Relaxed surfaces of La2Zn2O5 (Pnma)

Miller indices refer to the conventional cell with roughly a = 5.7 Å, b = 15.9 Å, c = 5.7 Å. A slab's termination, or an adsorbate's site, needn't be the most stable one. Unless it was free, the lattice is the bulk crystal's, which may come from another functional.

A (100) slab with CO added as an adsorbate (1 C, 32 La, 81 O and 32 Zn atoms), relaxed in r2SCAN with the first 72 atoms held:
146
Lattice="11.3607 0 0 0 15.8702 0 0 0 26.3281" pbc="T T F"
O 3.919 0.175 6.734
O 9.599 0.175 6.734
O 3.919 7.76 6.734
O 9.599 7.76 6.734
O 3.555 3.968 7.484
O 9.235 3.968 7.484
Zn 5.562 0.3 7.745
Zn 11.242 0.3 7.745
Zn 5.562 7.635 7.745
Zn 11.242 7.635 7.745
La 3.093 9.631 7.817
La 8.773 9.631 7.817
La 3.093 14.175 7.817
La 8.773 14.175 7.817
La 2.821 1.882 7.962
La 8.501 1.882 7.962
La 2.821 6.053 7.962
La 8.501 6.053 7.962
Zn 0.349 11.903 8.027
Zn 6.029 11.903 8.027
O 0.473 2.224 8.076
O 6.154 2.224 8.076
Zn 5.399 3.968 8.063
Zn 11.079 3.968 8.063
O 0.473 5.711 8.076
O 6.154 5.711 8.076
O 5.284 10.222 8.147
O 10.964 10.222 8.147
O 2.275 11.903 8.08
O 7.955 11.903 8.08
O 5.284 13.583 8.147
O 10.964 13.583 8.147
O 1.525 8.149 8.75
O 7.205 8.149 8.75
O 1.525 15.656 8.75
O 7.205 15.656 8.75
O 4.384 0.246 9.401
O 10.064 0.246 9.401
O 4.384 7.689 9.401
O 10.064 7.689 9.401
O 5.014 3.968 10.248
O 10.694 3.968 10.248
Zn 2.537 11.903 10.185
Zn 8.217 11.903 10.185
Zn 2.818 0.035 10.531
Zn 8.498 0.035 10.531
O 2.452 2.225 10.541
O 8.132 2.225 10.541
O 2.452 5.71 10.541
O 8.132 5.71 10.541
Zn 2.818 7.9 10.531
Zn 8.498 7.9 10.531
La 5.597 9.653 10.471
La 11.278 9.653 10.471
O 3.201 10.136 10.533
O 8.881 10.136 10.533
O 3.201 13.67 10.533
O 8.881 13.67 10.533
La 5.597 14.153 10.471
La 11.278 14.153 10.471
La 0.093 1.821 10.652
La 5.774 1.821 10.652
La 0.093 6.114 10.652
La 5.774 6.114 10.652
Zn 3.166 3.968 10.93
Zn 8.846 3.968 10.93
O 0.636 11.903 10.859
O 6.316 11.903 10.859
O 1.291 8.11 11.702
O 6.971 8.11 11.702
O 1.291 15.695 11.702
O 6.971 15.695 11.702
O 4.15 0.117 12.103
O 9.833 7.764 12.087
O 4.119 7.728 12.164
O 9.792 0.231 12.279
Zn 5.986 11.84 12.905
Zn 0.327 11.955 12.903
O 9.147 3.923 12.96
O 3.477 4.022 12.955
O 5.906 2.237 13.097
La 8.517 14.006 13.105
La 8.66 9.71 13.192
La 2.881 9.769 13.154
O 5.405 13.647 13.224
La 3.048 14.054 13.219
Zn 0.076 0.025 13.287
Zn 5.687 0.023 13.346
La 2.864 1.758 13.314
La 8.24 1.756 13.342
O 0.473 2.17 13.314
O 0.246 5.703 13.278
O 6.147 5.724 13.311
La 2.664 6.223 13.348
Zn 5.663 7.937 13.308
Zn 11.329 7.991 13.297
O 5.227 10.131 13.339
O 11.03 10.178 13.25
O 10.914 13.678 13.327
La 8.508 6.197 13.351
O 7.843 11.806 13.526
O 2.188 11.953 13.538
Zn 11.036 3.889 13.635
Zn 5.38 3.999 13.676
O 1.549 8.184 14.391
O 7.354 15.632 14.397
O 7.213 8.157 14.457
O 1.429 15.58 14.685
O 4.428 0.166 14.969
O 10.025 7.8 14.984
O 4.362 7.602 15.198
O 2.721 2.367 15.544
O 8.832 13.597 15.587
O 7.741 2.301 15.717
O 10.731 3.825 15.713
O 5.11 4.082 15.738
O 8.368 5.623 15.714
O 2.206 5.676 15.673
O 3.138 10.102 15.742
Zn 8.223 11.808 15.688
Zn 2.545 11.928 15.733
O 3.567 13.52 15.673
Zn 8.79 3.809 15.833
Zn 3.191 4.146 15.79
O 9.141 10.179 15.764
La 5.956 14.002 15.839
La 11.049 13.998 15.805
O 10.123 0.361 15.903
La 0.115 9.835 15.856
La 5.495 9.79 15.909
La 11.348 6.199 16.014
La 6.125 6.257 16.021
La 0.51 1.813 16.12
Zn 2.648 7.998 16.081
Zn 8.41 8.387 16.094
Zn 2.945 15.3 16.073
Zn 8.259 0.33 16.213
O 6.399 11.813 16.311
O 0.702 12.027 16.301
La 5.376 1.74 16.43
O 0.969 8.023 17.061
O 6.795 8.173 17.114
O 6.629 15.81 17.121
O 1.838 0.106 17.491
C 2.358 1.216 18.07
O 3.616 1.242 18.117

A (100) slab (32 La, 80 O and 32 Zn atoms), relaxed in r2SCAN with the first 72 atoms held:
144
Lattice="11.3607 0 0 0 15.8702 0 0 0 26.3281" pbc="T T F"
O 3.919 0.175 6.734
O 9.599 0.175 6.734
O 3.919 7.76 6.734
O 9.599 7.76 6.734
O 3.555 3.968 7.484
O 9.235 3.968 7.484
Zn 5.562 0.3 7.745
Zn 11.242 0.3 7.745
Zn 5.562 7.635 7.745
Zn 11.242 7.635 7.745
La 3.093 9.631 7.817
La 8.773 9.631 7.817
La 3.093 14.175 7.817
La 8.773 14.175 7.817
La 2.821 1.882 7.962
La 8.501 1.882 7.962
La 2.821 6.053 7.962
La 8.501 6.053 7.962
Zn 0.349 11.903 8.027
Zn 6.029 11.903 8.027
O 0.473 2.224 8.076
O 6.154 2.224 8.076
Zn 5.399 3.968 8.063
Zn 11.079 3.968 8.063
O 0.473 5.711 8.076
O 6.154 5.711 8.076
O 5.284 10.222 8.147
O 10.964 10.222 8.147
O 2.275 11.903 8.08
O 7.955 11.903 8.08
O 5.284 13.583 8.147
O 10.964 13.583 8.147
O 1.525 8.149 8.75
O 7.205 8.149 8.75
O 1.525 15.656 8.75
O 7.205 15.656 8.75
O 4.384 0.246 9.401
O 10.064 0.246 9.401
O 4.384 7.689 9.401
O 10.064 7.689 9.401
O 5.014 3.968 10.248
O 10.694 3.968 10.248
Zn 2.537 11.903 10.185
Zn 8.217 11.903 10.185
Zn 2.818 0.035 10.531
Zn 8.498 0.035 10.531
O 2.452 2.225 10.541
O 8.132 2.225 10.541
O 2.452 5.71 10.541
O 8.132 5.71 10.541
Zn 2.818 7.9 10.531
Zn 8.498 7.9 10.531
La 5.597 9.653 10.471
La 11.278 9.653 10.471
O 3.201 10.136 10.533
O 8.881 10.136 10.533
O 3.201 13.67 10.533
O 8.881 13.67 10.533
La 5.597 14.153 10.471
La 11.278 14.153 10.471
La 0.093 1.821 10.652
La 5.774 1.821 10.652
La 0.093 6.114 10.652
La 5.774 6.114 10.652
Zn 3.166 3.968 10.93
Zn 8.846 3.968 10.93
O 0.636 11.903 10.859
O 6.316 11.903 10.859
O 1.291 8.11 11.702
O 6.971 8.11 11.702
O 1.291 15.695 11.702
O 6.971 15.695 11.702
O 4.133 0.171 12.121
O 9.81 0.179 12.131
O 4.129 7.756 12.131
O 9.813 7.764 12.121
Zn 0.326 11.908 12.899
Zn 6.006 11.897 12.898
O 3.476 3.973 12.969
O 9.157 3.961 12.969
La 2.93 9.758 13.173
La 8.618 9.755 13.179
La 8.61 14.047 13.173
La 2.937 14.05 13.18
O 0.377 2.201 13.294
O 6.024 2.2 13.295
O 0.344 5.735 13.295
O 6.057 5.735 13.294
Zn 5.659 7.965 13.298
Zn 11.337 7.976 13.296
O 5.289 10.157 13.292
O 10.977 10.162 13.281
O 5.296 13.643 13.281
O 10.969 13.649 13.293
Zn 5.657 15.828 13.296
Zn 11.339 15.841 13.298
La 2.769 1.718 13.354
La 8.426 1.716 13.359
La 2.746 6.218 13.359
La 8.449 6.217 13.355
Zn 5.378 3.975 13.643
Zn 11.057 3.96 13.643
O 2.174 11.905 13.581
O 7.854 11.9 13.581
O 1.546 8.184 14.422
O 7.224 8.18 14.431
O 1.543 15.626 14.432
O 7.227 15.621 14.422
O 4.363 0.195 15.064
O 10.047 0.232 15.093
O 4.366 7.704 15.091
O 10.044 7.739 15.065
O 2.482 2.283 15.684
O 8.089 2.291 15.676
O 10.796 3.949 15.748
O 5.116 3.987 15.747
O 2.41 5.644 15.677
O 8.16 5.65 15.684
Zn 3.19 3.982 15.8
Zn 8.87 3.952 15.801
O 3.299 10.15 15.754
O 9.007 10.17 15.754
Zn 2.557 11.9 15.765
Zn 8.238 11.905 15.765
O 3.327 13.635 15.754
O 8.979 13.656 15.754
La 5.648 9.814 15.869
La 11.354 9.819 15.864
La 5.674 13.986 15.864
La 11.328 13.991 15.87
La 0.284 1.692 16.011
La 5.901 1.699 16.008
La 0.222 6.236 16.008
La 5.964 6.244 16.011
Zn 2.717 8.214 16.083
Zn 8.407 8.258 16.084
Zn 2.726 15.549 16.084
Zn 8.396 15.592 16.083
O 0.712 11.91 16.343
O 6.393 11.895 16.342
O 1.069 8.099 17.09
O 6.769 8.121 17.1
O 1.089 15.685 17.1
O 6.748 15.707 17.09

A (100) slab (32 La, 80 O and 32 Zn atoms), relaxed in HSE06+D4 with the first 72 atoms held:
144
Lattice="11.3607 0 0 0 15.8702 0 0 0 26.3281" pbc="T T F"
O 3.919 0.175 6.734
O 9.599 0.175 6.734
O 3.919 7.76 6.734
O 9.599 7.76 6.734
O 3.555 3.968 7.484
O 9.235 3.968 7.484
Zn 5.562 0.3 7.745
Zn 11.242 0.3 7.745
Zn 5.562 7.635 7.745
Zn 11.242 7.635 7.745
La 3.093 9.631 7.817
La 8.773 9.631 7.817
La 3.093 14.175 7.817
La 8.773 14.175 7.817
La 2.821 1.882 7.962
La 8.501 1.882 7.962
La 2.821 6.053 7.962
La 8.501 6.053 7.962
Zn 0.349 11.903 8.027
Zn 6.029 11.903 8.027
O 0.473 2.224 8.076
O 6.154 2.224 8.076
Zn 5.399 3.968 8.063
Zn 11.079 3.968 8.063
O 0.473 5.711 8.076
O 6.154 5.711 8.076
O 5.284 10.222 8.147
O 10.964 10.222 8.147
O 2.275 11.903 8.08
O 7.955 11.903 8.08
O 5.284 13.583 8.147
O 10.964 13.583 8.147
O 1.525 8.149 8.75
O 7.205 8.149 8.75
O 1.525 15.656 8.75
O 7.205 15.656 8.75
O 4.384 0.246 9.401
O 10.064 0.246 9.401
O 4.384 7.689 9.401
O 10.064 7.689 9.401
O 5.014 3.968 10.248
O 10.694 3.968 10.248
Zn 2.537 11.903 10.185
Zn 8.217 11.903 10.185
Zn 2.818 0.035 10.531
Zn 8.498 0.035 10.531
O 2.452 2.225 10.541
O 8.132 2.225 10.541
O 2.452 5.71 10.541
O 8.132 5.71 10.541
Zn 2.818 7.9 10.531
Zn 8.498 7.9 10.531
La 5.597 9.653 10.471
La 11.278 9.653 10.471
O 3.201 10.136 10.533
O 8.881 10.136 10.533
O 3.201 13.67 10.533
O 8.881 13.67 10.533
La 5.597 14.153 10.471
La 11.278 14.153 10.471
La 0.093 1.821 10.652
La 5.774 1.821 10.652
La 0.093 6.114 10.652
La 5.774 6.114 10.652
Zn 3.166 3.968 10.93
Zn 8.846 3.968 10.93
O 0.636 11.903 10.859
O 6.316 11.903 10.859
O 1.291 8.11 11.702
O 6.971 8.11 11.702
O 1.291 15.695 11.702
O 6.971 15.695 11.702
O 4.127 0.177 12.11
O 9.807 0.177 12.11
O 4.127 7.758 12.11
O 9.807 7.758 12.11
Zn 0.339 11.903 12.886
Zn 6.019 11.903 12.886
O 3.467 3.968 12.967
O 9.148 3.968 12.967
La 2.944 9.754 13.137
La 8.624 9.754 13.137
La 2.944 14.052 13.137
La 8.624 14.052 13.137
O 0.373 2.205 13.232
O 6.054 2.205 13.232
O 0.373 5.73 13.232
O 6.054 5.73 13.232
La 2.745 1.711 13.31
La 8.426 1.711 13.31
La 2.745 6.224 13.31
La 8.426 6.224 13.31
Zn 5.657 7.968 13.274
Zn 11.338 7.968 13.274
O 5.288 10.158 13.255
O 10.968 10.158 13.255
O 5.288 13.647 13.255
O 10.968 13.647 13.255
Zn 5.657 15.838 13.274
Zn 11.338 15.838 13.274
O 2.206 11.903 13.506
O 7.886 11.903 13.506
Zn 5.376 3.968 13.598
Zn 11.056 3.968 13.598
O 1.566 8.19 14.38
O 7.246 8.19 14.38
O 1.566 15.615 14.38
O 7.246 15.615 14.38
O 4.389 0.227 15.044
O 10.07 0.227 15.044
O 4.389 7.708 15.044
O 10.07 7.708 15.044
O 2.432 2.296 15.599
O 8.113 2.296 15.599
O 2.432 5.639 15.599
O 8.113 5.639 15.599
Zn 3.21 3.968 15.714
O 5.131 3.968 15.703
Zn 8.89 3.968 15.714
O 10.812 3.968 15.703
O 3.335 10.161 15.693
O 9.016 10.161 15.693
Zn 2.56 11.903 15.681
Zn 8.24 11.903 15.681
O 3.335 13.644 15.693
O 9.016 13.644 15.693
La 5.66 9.806 15.803
La 11.34 9.806 15.803
La 5.66 14 15.803
La 11.34 14 15.803
La 0.273 1.696 15.949
La 5.954 1.696 15.949
La 0.273 6.239 15.949
La 5.954 6.239 15.949
Zn 2.729 8.247 16.029
Zn 8.409 8.247 16.029
Zn 2.729 15.558 16.029
Zn 8.409 15.558 16.029
O 0.704 11.903 16.215
O 6.384 11.903 16.215
O 1.072 8.109 17.032
O 6.752 8.109 17.032
O 1.072 15.696 17.032
O 6.752 15.696 17.032

A (100) slab with CO added as an adsorbate (1 C, 32 La, 81 O and 32 Zn atoms), relaxed in HSE06+D4 with the first 72 atoms held:
146
Lattice="11.3607 0 0 0 15.8702 0 0 0 26.3281" pbc="T T F"
O 3.919 0.175 6.734
O 9.599 0.175 6.734
O 3.919 7.76 6.734
O 9.599 7.76 6.734
O 3.555 3.968 7.484
O 9.235 3.968 7.484
Zn 5.562 0.3 7.745
Zn 11.242 0.3 7.745
Zn 5.562 7.635 7.745
Zn 11.242 7.635 7.745
La 3.093 9.631 7.817
La 8.773 9.631 7.817
La 3.093 14.175 7.817
La 8.773 14.175 7.817
La 2.821 1.882 7.962
La 8.501 1.882 7.962
La 2.821 6.053 7.962
La 8.501 6.053 7.962
Zn 0.349 11.903 8.027
Zn 6.029 11.903 8.027
O 0.473 2.224 8.076
O 6.154 2.224 8.076
Zn 5.399 3.968 8.063
Zn 11.079 3.968 8.063
O 0.473 5.711 8.076
O 6.154 5.711 8.076
O 5.284 10.222 8.147
O 10.964 10.222 8.147
O 2.275 11.903 8.08
O 7.955 11.903 8.08
O 5.284 13.583 8.147
O 10.964 13.583 8.147
O 1.525 8.149 8.75
O 7.205 8.149 8.75
O 1.525 15.656 8.75
O 7.205 15.656 8.75
O 4.384 0.246 9.401
O 10.064 0.246 9.401
O 4.384 7.689 9.401
O 10.064 7.689 9.401
O 5.014 3.968 10.248
O 10.694 3.968 10.248
Zn 2.537 11.903 10.185
Zn 8.217 11.903 10.185
Zn 2.818 0.035 10.531
Zn 8.498 0.035 10.531
O 2.452 2.225 10.541
O 8.132 2.225 10.541
O 2.452 5.71 10.541
O 8.132 5.71 10.541
Zn 2.818 7.9 10.531
Zn 8.498 7.9 10.531
La 5.597 9.653 10.471
La 11.278 9.653 10.471
O 3.201 10.136 10.533
O 8.881 10.136 10.533
O 3.201 13.67 10.533
O 8.881 13.67 10.533
La 5.597 14.153 10.471
La 11.278 14.153 10.471
La 0.093 1.821 10.652
La 5.774 1.821 10.652
La 0.093 6.114 10.652
La 5.774 6.114 10.652
Zn 3.166 3.968 10.93
Zn 8.846 3.968 10.93
O 0.636 11.903 10.859
O 6.316 11.903 10.859
O 1.291 8.11 11.702
O 6.971 8.11 11.702
O 1.291 15.695 11.702
O 6.971 15.695 11.702
O 4.128 0.17 12.096
O 9.809 0.163 12.125
O 4.123 7.754 12.116
O 9.812 7.759 12.102
Zn 0.357 11.915 12.878
Zn 6.013 11.879 12.879
O 3.47 3.97 12.954
O 9.133 3.97 12.968
La 8.648 9.748 13.136
La 2.925 9.756 13.121
La 8.578 14.044 13.08
O 0.356 2.19 13.192
O 6.049 2.218 13.197
O 0.366 5.719 13.214
O 6.067 5.731 13.232
O 10.997 10.16 13.244
O 5.339 13.65 13.215
La 2.994 14.08 13.181
Zn 5.665 0.008 13.27
La 2.734 1.724 13.292
La 8.414 1.709 13.296
La 2.735 6.221 13.303
La 8.423 6.231 13.301
Zn 5.657 7.973 13.277
Zn 11.338 7.962 13.272
O 5.265 10.15 13.264
O 10.934 13.642 13.256
Zn 11.357 15.863 13.306
O 2.231 11.93 13.475
O 7.883 11.877 13.501
Zn 5.376 3.973 13.59
Zn 11.048 3.958 13.554
O 1.568 8.181 14.37
O 7.25 8.202 14.38
O 7.279 15.629 14.354
O 1.507 15.579 14.586
O 4.43 0.222 14.962
O 10.081 7.72 15.027
O 10.092 0.289 15.084
O 4.403 7.682 15.058
O 2.361 2.393 15.455
O 8.055 2.296 15.597
O 2.399 5.665 15.603
O 8.145 5.654 15.603
Zn 2.58 11.909 15.645
O 3.477 13.587 15.631
O 8.925 13.659 15.636
O 10.779 3.94 15.656
Zn 3.21 4.007 15.716
O 5.124 3.979 15.697
Zn 8.848 3.954 15.683
O 3.292 10.136 15.682
O 9.073 10.162 15.696
Zn 8.249 11.867 15.652
La 11.215 13.945 15.734
La 0.026 9.794 15.798
La 5.619 9.796 15.814
La 5.798 13.979 15.761
La 5.905 1.699 15.985
La 0.268 1.8 15.986
La 0.238 6.229 15.956
La 5.982 6.24 15.964
Zn 2.726 8.188 16.019
Zn 8.413 8.278 16.025
Zn 8.428 15.662 16.016
Zn 2.936 15.444 16.105
O 0.72 11.925 16.155
O 6.409 11.862 16.22
O 1.064 8.082 17.027
O 6.759 8.121 17.029
O 6.768 15.715 17.013
O 0.572 15.49 17.484
C 1.75 0.188 17.606
O 1.795 1.308 18.144
